Relaxed structures: P4/mmm FePd(100) on P-6m2 WC(10-10)

5 cells of FePd(100) on 6 of WC(10-10), with [021] along [1-216]; the film is strained by +2.8% and −4.4% in the plane and +0.9% along its normal. The learned potential PET-MAD placed the film on the substrate, for up to three pairs of terminations. DFT then relaxed up to 6 Å on each side of the interface, with the rest of the substrate held and the rest of the film rigid, and the same atoms of each slab alone.

The interface (30 C, 25 Fe, 25 Pd and 30 W atoms), relaxed in r2SCAN+rVV10:
110
Lattice="5.6658 2.9049 0 -5.6658 5.8098 0 0 0 38.4" pbc="T T F"
W -0.002 2.905 6.89
W 2.83 2.905 6.89
W 5.663 2.904 6.89
W -2.835 5.809 6.89
W -0.002 5.809 6.89
W 2.83 5.809 6.89
C 1.413 1.452 7.616
C -1.42 4.357 7.616
C 1.413 4.357 7.616
C 4.246 4.357 7.616
C -1.42 7.262 7.616
C 1.413 7.262 7.616
W -0.001 1.453 9.321
W 2.831 1.452 9.321
W -2.834 4.357 9.321
W -0.002 4.357 9.321
W 2.831 4.357 9.321
W -0.001 7.262 9.321
C -1.421 2.905 10.177
C 1.411 2.905 10.177
C 4.244 2.905 10.177
C -4.254 5.81 10.177
C -1.422 5.81 10.177
C 1.411 5.81 10.177
W 0 0 11.851
W -2.833 2.905 11.851
W 0 2.905 11.851
W 2.833 2.905 11.851
W -2.833 5.81 11.851
W 0 5.81 11.851
C -1.416 1.453 12.69
C 1.416 1.452 12.69
C -4.249 4.357 12.69
C -1.416 4.357 12.69
C 1.416 4.357 12.69
C -1.416 7.262 12.69
W 0.002 1.449 14.364
W 2.833 1.458 14.368
W -2.835 4.361 14.364
W 0.001 4.362 14.367
W 2.832 4.353 14.367
W 0 7.257 14.368
C -1.416 2.905 15.173
C 1.42 2.905 15.22
C 4.248 2.906 15.197
C -4.249 5.81 15.212
C -1.415 5.809 15.197
C 1.413 5.81 15.22
W -2.819 2.908 16.86
W -0.014 2.902 16.86
W 2.824 2.911 16.917
W -2.839 5.822 16.882
W 0.009 5.804 16.917
W 0.006 8.703 16.882
C -1.417 7.262 17.488
C -1.388 1.435 17.565
C -1.444 4.375 17.565
C 1.417 4.357 17.672
C 1.332 1.488 17.752
C -4.164 4.322 17.753
Fe -0.327 1.158 19.17
Fe -2.502 4.654 19.17
Fe 0.966 3.183 19.287
Fe 1.869 5.535 19.286
Fe -1.413 7.266 19.337
Pd 2.019 1.121 20.444
Pd 0.819 7.598 20.445
Pd 3.166 3.476 20.467
Pd -0.33 5.244 20.467
Pd -1.414 2.907 20.587
Fe -0.267 0.867 21.886
Fe 0.869 3.193 21.874
Fe -2.561 4.948 21.887
Fe 1.969 5.528 21.874
Fe -1.414 7.266 21.918
Pd 1.981 1.168 23.171
Pd -1.414 2.908 23.222
Pd 3.118 3.494 23.179
Pd -0.279 5.227 23.179
Pd 0.857 7.553 23.172
Fe -0.28 0.875 24.503
Fe 0.853 3.199 24.503
Fe -2.547 4.942 24.503
Fe 1.986 5.523 24.503
Fe -1.414 7.266 24.503
Pd 1.986 1.165 25.865
Pd -1.414 2.909 25.865
Pd 3.119 3.49 25.865
Pd -0.28 5.232 25.865
Pd 0.853 7.556 25.865
Fe -0.28 0.875 27.227
Fe 0.853 3.199 27.227
Fe -2.547 4.942 27.227
Fe 1.986 5.523 27.227
Fe -1.414 7.266 27.227
Pd 1.986 1.165 28.588
Pd -1.414 2.909 28.588
Pd 3.119 3.49 28.588
Pd -0.28 5.232 28.588
Pd 0.853 7.556 28.588
Fe -0.28 0.875 29.95
Fe 0.853 3.199 29.95
Fe -2.547 4.942 29.95
Fe 1.986 5.523 29.95
Fe -1.414 7.266 29.95
Pd 1.986 1.165 31.312
Pd -1.414 2.909 31.312
Pd 3.119 3.49 31.312
Pd -0.28 5.232 31.312
Pd 0.853 7.556 31.312

The strained slab of P4/mmm FePd(100) alone (25 Fe and 25 Pd atoms), relaxed in r2SCAN+rVV10:
50
Lattice="5.6658 2.9049 0 -5.6658 5.8098 0 0 0 25.6" pbc="T T F"
Fe -0.276 0.879 6.969
Fe 0.858 3.203 6.969
Fe -2.542 4.946 6.969
Fe 1.991 5.527 6.969
Fe -1.409 7.27 6.969
Pd 1.991 1.169 8.034
Pd -1.409 2.912 8.034
Pd 3.124 3.493 8.034
Pd -0.275 5.236 8.034
Pd 0.858 7.56 8.034
Fe -0.276 0.879 9.44
Fe 0.857 3.203 9.44
Fe -2.542 4.945 9.44
Fe 1.99 5.526 9.44
Fe -1.409 7.269 9.44
Pd 1.99 1.169 10.781
Pd -1.41 2.912 10.781
Pd 3.123 3.493 10.781
Pd -0.276 5.236 10.781
Pd 0.857 7.56 10.781
Fe -0.277 0.878 12.119
Fe 0.856 3.202 12.119
Fe -2.543 4.945 12.119
Fe 1.989 5.526 12.119
Fe -1.41 7.269 12.119
Pd 1.989 1.168 13.481
Pd -1.41 2.911 13.481
Pd 3.123 3.492 13.481
Pd -0.277 5.235 13.481
Pd 0.856 7.559 13.481
Fe -0.277 0.878 14.843
Fe 0.856 3.202 14.843
Fe -2.543 4.945 14.843
Fe 1.989 5.526 14.843
Fe -1.41 7.269 14.843
Pd 1.989 1.168 16.204
Pd -1.41 2.911 16.204
Pd 3.123 3.492 16.204
Pd -0.277 5.235 16.204
Pd 0.856 7.559 16.204
Fe -0.277 0.878 17.566
Fe 0.856 3.202 17.566
Fe -2.543 4.945 17.566
Fe 1.989 5.526 17.566
Fe -1.41 7.269 17.566
Pd 1.989 1.168 18.928
Pd -1.41 2.911 18.928
Pd 3.123 3.492 18.928
Pd -0.277 5.235 18.928
Pd 0.856 7.559 18.928
